Relaxed structures: R-3m RbYS2(0001) on P4/nmm PbClF(001)

6 cells of RbYS2(0001) on 5 of PbClF(001), with [11-20] along [100]; the film is strained by +1.0% and −2.8% in the plane and +0.7% along its normal. The learned potential PET-MAD placed the film on the substrate, for up to three pairs of terminations. DFT then relaxed up to 6 Å on each side of the interface, with the rest of the substrate held and the rest of the film rigid, and the same atoms of each slab alone.

The interface (30 Cl, 30 F, 30 Pb, 18 Rb, 36 S and 18 Y atoms), relaxed in r2SCAN+rVV10:
162
Lattice="4.0876 0 0 0 20.4379 0 0 0 60.48" pbc="T T F"
Cl 2.05 0.005 7.519
Cl 2.05 4.093 7.519
Cl 2.05 8.18 7.519
Cl 2.05 12.268 7.519
Cl 2.05 16.355 7.519
Pb 4.081 2.035 8.605
Pb 4.081 6.123 8.605
Pb 4.081 10.211 8.605
Pb 4.081 14.298 8.605
Pb 4.081 18.386 8.605
F 0.001 0.006 10.101
F 2.046 2.047 10.098
F 0.001 4.093 10.101
F 2.046 6.135 10.098
F 0.001 8.181 10.101
F 2.046 10.223 10.098
F 0.001 12.268 10.101
F 2.046 14.31 10.098
F 0.001 16.356 10.101
F 2.046 18.398 10.098
Pb 2.044 0.002 11.583
Pb 2.044 4.089 11.583
Pb 2.044 8.177 11.583
Pb 2.044 12.264 11.583
Pb 2.044 16.352 11.583
Cl 0 2.044 12.65
Cl 0 6.131 12.65
Cl 0 10.219 12.65
Cl 0 14.306 12.65
Cl 0 18.394 12.65
Cl 2.044 0 14.791
Cl 2.044 4.088 14.791
Cl 2.044 8.175 14.791
Cl 2.044 12.263 14.791
Cl 2.044 16.35 14.791
Pb 0 2.044 15.836
Pb 0 6.131 15.836
Pb 0 10.219 15.836
Pb 0 14.306 15.836
Pb 0 18.394 15.836
F 0 0 17.318
F 2.044 2.044 17.318
F 0 4.088 17.318
F 2.044 6.131 17.318
F 0 8.175 17.318
F 2.044 10.219 17.318
F 0 12.263 17.318
F 2.044 14.306 17.318
F 0 16.35 17.318
F 2.044 18.394 17.318
Pb 2.044 0 18.799
Pb 2.044 4.088 18.799
Pb 2.044 8.175 18.799
Pb 2.044 12.263 18.799
Pb 2.044 16.35 18.799
Cl 0 2.044 19.844
Cl 0 6.131 19.844
Cl 0 10.219 19.844
Cl 0 14.306 19.844
Cl 0 18.394 19.844
Cl 2.044 0 21.985
Cl 2.044 4.088 21.985
Cl 2.044 8.175 21.985
Cl 2.044 12.263 21.985
Cl 2.044 16.35 21.985
Pb 4.087 2.033 23.026
Pb 0 6.13 22.985
Pb 0 10.228 23.027
Pb 0 14.308 23.01
Pb 4.087 18.394 23.011
F 2.042 2.019 24.525
F 0.005 4.082 24.499
F 2.044 6.131 24.495
F 0.003 8.177 24.503
F 2.044 10.234 24.526
F 4.085 12.268 24.539
F 2.045 14.297 24.515
F 4.085 16.352 24.497
F 2.043 18.408 24.52
F 0.004 20.432 24.55
Pb 2.046 4.107 25.943
Pb 2.046 8.149 25.937
Pb 2.042 16.345 25.947
Pb 2.042 12.28 25.98
Pb 2.046 20.422 25.989
Cl 0.003 2.062 27.131
Cl 0.003 6.122 27.08
Cl 0 10.209 27.121
Cl 0 14.354 27.127
Cl 0.003 18.347 27.147
Rb 0.009 2.842 30.509
Rb 0.008 9.663 30.525
Rb 0.007 16.481 30.465
S 2.053 1.743 32.61
S 0.009 5.144 32.631
S 2.052 8.555 32.619
S 0.009 11.955 32.629
S 2.052 15.374 32.587
S 0.009 18.77 32.615
Y 0.009 0.608 34.082
Y 2.053 4.05 34.102
Y 0.009 7.422 34.09
Y 2.052 10.867 34.105
Y 0.008 14.242 34.07
Y 2.052 17.677 34.086
S 0.009 2.904 35.6
S 2.052 6.334 35.605
S 0.009 9.723 35.603
S 2.052 13.158 35.593
S 0.009 16.535 35.589
S 2.053 19.957 35.597
Rb 2.053 1.828 37.927
Rb 0.009 5.234 37.927
Rb 2.053 8.64 37.927
Rb 0.009 12.047 37.927
Rb 2.053 15.453 37.927
Rb 0.009 18.859 37.927
S 0.008 0.681 40.271
S 2.051 4.087 40.271
S 0.008 7.493 40.271
S 2.051 10.9 40.271
S 0.008 14.306 40.271
S 2.051 17.712 40.271
Y 0.009 2.963 41.761
Y 2.053 6.37 41.761
Y 0.009 9.776 41.761
Y 2.053 13.182 41.761
Y 0.009 16.589 41.761
Y 2.053 19.995 41.761
S 2.052 1.838 43.252
S 0.009 5.244 43.252
S 2.052 8.65 43.252
S 0.009 12.057 43.252
S 2.052 15.463 43.252
S 0.009 18.869 43.252
Rb 0.009 0.692 45.593
Rb 2.053 4.099 45.593
Rb 0.009 7.505 45.593
Rb 2.053 10.911 45.593
Rb 0.009 14.318 45.593
Rb 2.053 17.724 45.593
S 0.006 3.01 47.913
S 2.05 6.391 47.911
S 0.006 9.822 47.913
S 2.05 13.204 47.911
S 0.006 16.635 47.913
S 2.05 20.017 47.911
Y 2.049 1.859 49.401
Y 0.005 5.3 49.422
Y 2.049 8.672 49.401
Y 0.005 12.113 49.422
Y 2.049 15.485 49.401
Y 0.005 18.925 49.422
S 0.008 0.763 50.887
S 2.05 4.17 50.902
S 0.008 7.576 50.887
S 2.05 10.983 50.902
S 0.008 14.388 50.887
S 2.05 17.795 50.902
Rb 0.008 3.05 52.961
Rb 0.008 9.863 52.961
Rb 0.008 16.675 52.961

The strained slab of R-3m RbYS2(0001) alone (18 Rb, 36 S and 18 Y atoms), relaxed in r2SCAN+rVV10:
72
Lattice="4.0876 0 0 0 20.4379 0 0 0 35.84" pbc="T T F"
Rb 0.011 2.859 6.763
Rb 0.011 9.673 6.762
Rb 0.011 16.486 6.761
S 2.055 1.745 8.763
S 0.011 5.162 8.772
S 2.055 8.558 8.762
S 0.011 11.974 8.772
S 2.055 15.371 8.761
S 0.011 18.788 8.772
Y 0.011 0.614 10.256
Y 2.055 4.061 10.265
Y 0.011 7.427 10.255
Y 2.055 10.874 10.264
Y 0.011 14.24 10.255
Y 2.055 17.686 10.264
S 0.011 2.916 11.748
S 0.011 9.729 11.747
S 0.011 16.541 11.747
S 2.055 6.343 11.753
S 2.055 13.156 11.752
S 2.055 19.968 11.753
Rb 2.057 1.835 14.087
Rb 0.013 5.241 14.087
Rb 2.057 8.647 14.087
Rb 0.013 12.054 14.087
Rb 2.057 15.46 14.087
Rb 0.013 18.866 14.087
S 0.012 0.688 16.431
S 2.056 4.094 16.431
S 0.012 7.5 16.431
S 2.056 10.907 16.431
S 0.012 14.313 16.431
S 2.056 17.719 16.431
Y 0.013 2.97 17.921
Y 2.057 6.377 17.921
Y 0.013 9.783 17.921
Y 2.057 13.189 17.921
Y 0.013 16.596 17.921
Y 2.057 20.002 17.921
S 2.057 1.845 19.412
S 0.013 5.251 19.412
S 2.057 8.657 19.412
S 0.013 12.064 19.412
S 2.057 15.47 19.412
S 0.013 18.876 19.412
Rb 0.013 0.699 21.753
Rb 2.057 4.106 21.753
Rb 0.013 7.512 21.753
Rb 2.057 10.918 21.753
Rb 0.013 14.325 21.753
Rb 2.057 17.731 21.753
S 0.011 3.016 24.073
S 2.054 6.398 24.071
S 0.011 9.829 24.073
S 2.054 13.211 24.071
S 0.011 16.642 24.073
S 2.054 20.023 24.071
Y 2.053 1.866 25.561
Y 0.01 5.307 25.582
Y 2.053 8.679 25.561
Y 0.01 12.12 25.582
Y 2.053 15.492 25.561
Y 0.01 18.932 25.582
S 0.013 0.77 27.047
S 0.013 7.583 27.047
S 0.013 14.395 27.047
S 2.055 4.177 27.062
S 2.055 10.99 27.062
S 2.055 17.802 27.062
Rb 0.012 3.057 29.121
Rb 0.012 9.87 29.121
Rb 0.012 16.682 29.121
